Relaxed structures from a DFT study of these cases:
- bulk wurtzite GaN; stress-free
- bulk rock-salt NbN; stress-free
- a shorted capacitor of wurtzite GaN (0001) between Nb-ended NbN(111) electrodes; 8 cation planes thick, rock-salt NbN strained to fit the film, single domain

They can include metastable forms, forms that only their symmetry keeps from distorting, and reference structures, such as a clean host or a free molecule. Many lattices were held, and may come from another functional. Learned potentials proposed many of the starting structures, and made any amorphous part.

A periodic stack of film and electrode (8 Ga, 11 N and 4 Nb atoms), relaxed in r2SCAN+rVV10 with its third lattice vector free:
23
Lattice="3.1813 0 0 -1.5906 2.7551 0 1.5721 -0.9483 31.026" pbc="T T T"
N 3.175 -0.006 1.939
Ga 1.582 0.913 2.571
N 1.58 0.912 4.526
Ga 3.17 -0.006 5.156
N 3.173 -0.006 7.111
Ga 1.583 0.913 7.74
N 1.575 0.917 9.695
Ga 3.165 -0.001 10.325
N 3.171 -0.005 12.281
Ga 1.581 0.913 12.912
N 1.585 0.911 14.87
Ga 3.176 -0.007 15.521
Ga 3.206 -0.021 17.974
N 3.193 -0.028 19.866
Nb 1.602 0.886 20.974
N 0.021 1.814 22.188
Nb 3.208 -0.009 23.293
N 1.592 0.881 24.685
Nb 0 1.8 25.952
N 3.182 -0.039 27.201
Nb 1.58 0.876 28.249
N 1.584 0.875 30.377
Ga -0.007 1.793 31.002
